Relaxed point defects in Zn4Mg15O19 (P63)

Each is one defect in a periodic cell, named by the atoms that it adds and removes. Nearby atoms may have rearranged, and its site needn't be the most stable one. Unless it was free, the lattice is the bulk crystal's, which may come from another functional.

F in place of one O atom (FMg60O75Zn16, charge -1), relaxed in HSE06:
152
Lattice="0 0 -10.1979 7.1263 -12.3431 0 -7.1263 -12.3431 0" pbc="T T T"
Mg 0.751 -22.951 -10.191
Mg 0.369 -19.712 -10.196
Mg -2.641 -18.419 -10.181
Zn 0.004 -16.473 -10.192
Mg -2.997 -15.153 -10.194
Mg 2.641 -14.531 -10.193
Mg -5.988 -13.864 -10.196
Mg -0.368 -13.209 -10.18
Mg 5.248 -12.572 -10.191
Zn -3.362 -11.902 -10.191
Mg 2.259 -11.282 -10.196
Mg -0.724 -9.952 -10.182
Zn 4.862 -9.319 -10.191
Mg 1.851 -8.018 -10.182
Zn -1.469 -3.48 -10.176
Mg 3.035 -17.79 -10.147
F -1.841 -5.794 -8.75
O 0.743 -22.969 -8.215
O 0.317 -19.702 -8.218
O -2.653 -18.404 -8.203
O 2.876 -17.755 -8.162
O -0.045 -16.458 -8.193
O -2.985 -15.136 -8.218
O 2.622 -14.546 -8.219
O -5.988 -13.812 -8.219
O -0.364 -13.235 -8.204
O 5.277 -12.539 -8.215
O -3.359 -11.887 -8.194
O 2.264 -11.291 -8.219
O -0.722 -10.038 -8.217
O 4.874 -9.326 -8.195
O -3.761 -8.651 -8.24
O 1.935 -8.054 -8.216
O 1.49 -4.753 -8.239
O -1.467 -3.36 -8.177
Zn 1.483 -21.21 -7.655
Mg 3.778 -16.053 -7.68
Zn -4.879 -15.36 -7.656
Mg -2.589 -10.141 -7.667
Zn -0.117 -8.074 -7.663
Mg 2.577 -6.301 -7.654
Mg -0.387 -4.963 -7.674
Mg -1.546 -19.934 -7.647
Mg 1.05 -17.978 -7.626
Mg -1.909 -16.675 -7.645
Mg 0.751 -14.749 -7.647
Mg -2.242 -13.404 -7.649
Zn 3.392 -12.81 -7.644
Mg -5.218 -12.102 -7.643
Mg 0.399 -11.504 -7.637
Mg 6 -10.814 -7.64
Mg 3 -9.563 -7.646
Mg -3.032 -6.922 -7.646
Mg -0.723 -1.686 -7.624
O 1.488 -21.223 -5.652
O -1.505 -19.914 -5.666
O -1.906 -16.677 -5.663
O 3.74 -16.03 -5.694
O -4.871 -15.369 -5.653
O 0.763 -14.73 -5.662
O -2.236 -13.442 -5.668
O -5.259 -12.126 -5.665
O 0.396 -11.525 -5.656
O 6.021 -10.846 -5.662
O -2.62 -10.169 -5.682
O 3.007 -9.566 -5.665
O -3.021 -6.928 -5.666
O 2.63 -6.279 -5.67
O -0.372 -4.985 -5.688
O 1.1 -17.999 -5.648
O 3.386 -12.798 -5.639
O 0.042 -8.293 -5.555
O -0.726 -1.694 -5.65
Mg -1.105 -6.759 -5.165
Mg 0.759 -22.95 -5.094
Mg 0.361 -19.723 -5.087
Mg -2.637 -18.414 -5.093
Mg 2.988 -17.751 -5.125
Zn -0.015 -16.463 -5.083
Mg -3.007 -15.153 -5.096
Mg 2.639 -14.526 -5.099
Mg -5.983 -13.862 -5.09
Mg -0.371 -13.229 -5.087
Mg 5.245 -12.559 -5.086
Zn -3.364 -11.904 -5.101
Mg 2.26 -11.287 -5.096
Mg -0.733 -10.002 -5.121
Zn 4.878 -9.323 -5.091
Mg -3.758 -8.671 -5.125
Mg 1.899 -8.028 -5.12
Mg 1.503 -4.764 -5.13
Zn -1.5 -3.457 -5.122
O -1.141 -6.7 -3.158
O 1.515 -4.776 -3.151
O 0.742 -22.978 -3.117
O 0.355 -19.698 -3.11
O -2.623 -18.412 -3.113
O 2.992 -17.751 -3.144
O -0.005 -16.466 -3.082
O -2.974 -15.155 -3.119
O 2.626 -14.546 -3.115
O -6 -13.843 -3.115
O -0.369 -13.229 -3.107
O 5.273 -12.561 -3.111
O -3.371 -11.916 -3.099
O 2.25 -11.269 -3.117
O -0.761 -10.024 -3.135
O 4.88 -9.322 -3.09
O -3.748 -8.684 -3.149
O 1.93 -8.018 -3.134
O -1.5 -3.46 -3.12
Zn 1.498 -21.226 -2.55
Zn -4.869 -15.379 -2.553
Mg -2.621 -10.182 -2.555
Zn 0.011 -8.251 -2.635
Mg -3.018 -6.939 -2.61
Mg -0.365 -4.977 -2.611
Mg -0.746 -1.748 -2.551
Mg -1.513 -19.933 -2.544
Mg 1.137 -17.977 -2.547
Mg -1.878 -16.686 -2.543
Mg 3.769 -16.047 -2.541
Mg 0.753 -14.738 -2.541
Mg -2.246 -13.42 -2.547
Zn 3.382 -12.797 -2.544
Mg -5.234 -12.125 -2.543
Mg 0.383 -11.497 -2.54
Mg 5.998 -10.827 -2.539
Mg 3.004 -9.544 -2.547
Mg 2.626 -6.285 -2.547
O 1.486 -21.228 -0.552
O -1.503 -19.912 -0.567
O 1.148 -17.995 -0.567
O -1.898 -16.685 -0.564
O 3.752 -16.05 -0.557
O -4.862 -15.37 -0.554
O 0.763 -14.719 -0.563
O -2.232 -13.439 -0.569
O -5.259 -12.124 -0.567
O 0.387 -11.492 -0.565
O 6.011 -10.847 -0.565
O -2.608 -10.165 -0.577
O 2.979 -9.545 -0.573
O 0.002 -8.239 -0.63
O -3.035 -6.97 -0.649
O 2.625 -6.286 -0.568
O -0.33 -4.981 -0.647
O -0.73 -1.714 -0.577
O 3.382 -12.798 -0.546
Mg -1.138 -6.719 -0.131
Mg -3.76 -8.673 -0.025
Mg 1.508 -4.761 -0.023
